Relaxed surfaces of TeSe5 (C2)

Miller indices refer to the conventional cell with roughly a = 7.5 Å, b = 4.2 Å, c = 10.4 Å, beta = 89.4°. A slab's termination, or an adsorbate's site, needn't be the most stable one. Unless it was free, the lattice is the bulk crystal's, which may come from another functional.

A (100) slab (20 Se and 4 Te atoms), relaxed in r2SCAN+rVV10:
24
Lattice="4.2812 0 0 0 10.3747 0 0 0 27.3223" pbc="T T F"
Se 3.767 3.459 7.113
Se 3.753 8.501 7.135
Se 0.875 5.166 7.956
Te 1.074 10.357 7.97
Se 3.71 6.848 8.843
Se 3.719 1.816 8.855
Se 1.566 3.551 10.908
Se 1.581 8.582 10.904
Te 3.224 0.044 11.768
Se 3.018 5.231 11.767
Se 1.583 1.883 12.637
Se 1.568 6.913 12.633
Se 3.709 3.594 14.689
Se 3.724 8.625 14.685
Te 1.083 0.088 15.554
Se 0.877 5.276 15.555
Se 3.722 1.925 16.419
Se 3.706 6.956 16.414
Se 1.57 3.66 18.479
Se 1.578 8.692 18.467
Te 3.214 0.15 19.352
Se 3.016 5.341 19.366
Se 1.612 2.006 20.187
Se 1.626 7.048 20.209

A (110) slab (20 Se and 4 Te atoms), relaxed in r2SCAN+rVV10 with the first 12 atoms held:
24
Lattice="4.3412 0 0 -0.1056 10.3742 0 0 0 27.3015" pbc="T T F"
Se 3.96 1.789 10.868
Se 3.918 6.818 10.855
Se 1.116 3.476 11.708
Se 1.058 8.505 11.722
Se 3.972 5.14 12.543
Te 3.818 10.326 12.722
Se 1.849 1.767 14.592
Se 1.807 6.797 14.579
Se 3.346 3.454 15.432
Se 3.288 8.484 15.447
Se 1.861 5.118 16.267
Te 1.707 10.304 16.447
Se 1.935 1.772 7.113
Se 1.858 6.815 7.144
Se 3.339 3.48 7.96
Se 3.291 8.531 7.973
Se 1.848 5.145 8.814
Te 1.708 10.348 8.951
Se 3.98 1.77 18.312
Se 3.941 6.801 18.321
Se 1.118 3.464 19.229
Se 1.063 8.487 19.238
Se 4.022 5.147 20.018
Te 3.877 10.341 20.142

A (201) slab (40 Se and 8 Te atoms), relaxed in r2SCAN+rVV10 with the first 18 atoms held:
48
Lattice="8.5624 0 0 2.1406 10.9992 0 0 0 28.5085" pbc="T T F"
Se 3.714 6.152 12.081
Se 7.995 6.152 12.081
Te 5.371 9.744 12.473
Te 9.652 9.744 12.473
Se 1.573 2.337 12.865
Se 5.854 2.337 12.865
Se 1.589 0.172 13.917
Se 5.87 0.172 13.917
Se 3.023 3.617 14.254
Se 7.305 3.617 14.254
Se 1.589 7.061 14.591
Se 5.87 7.061 14.591
Se 1.573 4.897 15.643
Se 5.854 4.897 15.643
Te 3.23 8.489 16.035
Te 7.511 8.489 16.035
Se 3.714 1.082 16.428
Se 7.995 1.082 16.428
Se 3.938 6.784 7.19
Se 6.087 9.718 7.252
Se 10.215 9.628 7.464
Se 1.992 7.471 8.341
Se 5.84 7.551 8.276
Te 1.138 0.09 8.859
Te 5.37 0.061 8.89
Se 3.801 3.639 9.222
Se 8.063 3.577 9.299
Se 3.72 1.503 10.305
Se 8.067 1.43 10.365
Se 5.182 4.913 10.652
Se 9.457 4.88 10.681
Se 8.017 8.29 11.016
Se 3.697 8.324 11.078
Se 10.12 9.909 17.433
Se 5.874 9.941 17.49
Se 5.178 2.349 17.831
Se 0.901 2.327 17.851
Se 3.724 5.762 18.185
Se 8.065 5.776 18.158
Se 8.073 3.632 19.239
Se 3.792 3.622 19.251
Te 9.697 7.135 19.647
Te 5.375 7.189 19.617
Se 3.693 10.705 20.215
Se 8.401 10.755 20.158
Se 8.076 8.6 21.048
Se 3.943 8.538 21.24
Se 8.206 0.463 21.298

A (11-1) slab (50 Se and 10 Te atoms), relaxed in r2SCAN+rVV10 with the first 30 atoms held:
60
Lattice="8.6825 0 0 2.0054 11.0427 0 0 0 31.7551" pbc="T T F"
Te 1.587 8.165 12.185
Te 5.929 8.165 12.185
Se 1.116 0.782 12.418
Se 5.457 0.782 12.418
Se 3.918 4.217 12.742
Se 8.259 4.217 12.742
Se 3.972 2.067 13.766
Se 8.314 2.067 13.766
Se 1.058 5.512 14.128
Se 5.399 5.512 14.128
Se 3.854 9.244 14.557
Se 8.196 9.244 14.557
Te 3.818 6.889 15.684
Te 8.159 6.889 15.684
Se 5.351 10.548 15.917
Se 9.693 10.548 15.917
Se 1.807 2.94 16.241
Se 6.148 2.94 16.241
Se 1.861 0.791 17.265
Se 6.203 0.791 17.265
Se 3.288 4.236 17.627
Se 7.629 4.236 17.627
Se 1.743 7.967 18.056
Se 6.085 7.967 18.056
Te 1.707 5.612 19.183
Te 6.048 5.612 19.183
Se 3.24 9.272 19.416
Se 7.582 9.272 19.416
Se 4.037 1.664 19.741
Se 8.378 1.664 19.741
Se 1.895 8.733 7.324
Se 2.164 0.782 7.379
Se 6.255 0.79 7.586
Te 4.044 9.461 8.435
Te 8.491 9.512 8.6
Se 3.313 2.097 8.941
Se 7.703 2.121 8.897
Se 1.779 5.504 9.217
Se 6.112 5.464 9.285
Se 6.214 3.334 10.299
Se 1.77 3.374 10.254
Se 3.19 6.802 10.631
Se 7.539 6.791 10.655
Se 5.955 10.501 11.063
Se 10.275 10.518 11.08
Se 6.079 10.552 20.726
Se 10.464 10.577 20.776
Se 1.172 2.949 21.155
Se 5.535 2.926 21.157
Se 3.973 6.637 21.582
Se 8.244 6.646 21.616
Te 4.013 4.315 22.698
Te 8.326 4.324 22.698
Se 5.473 7.882 23.015
Se 9.775 7.963 22.973
Se 2.399 0.358 23.407
Se 6.285 0.331 23.508
Se 4.057 9.259 24.294
Se 8.603 9.218 24.535
Se 4.35 1.049 24.573
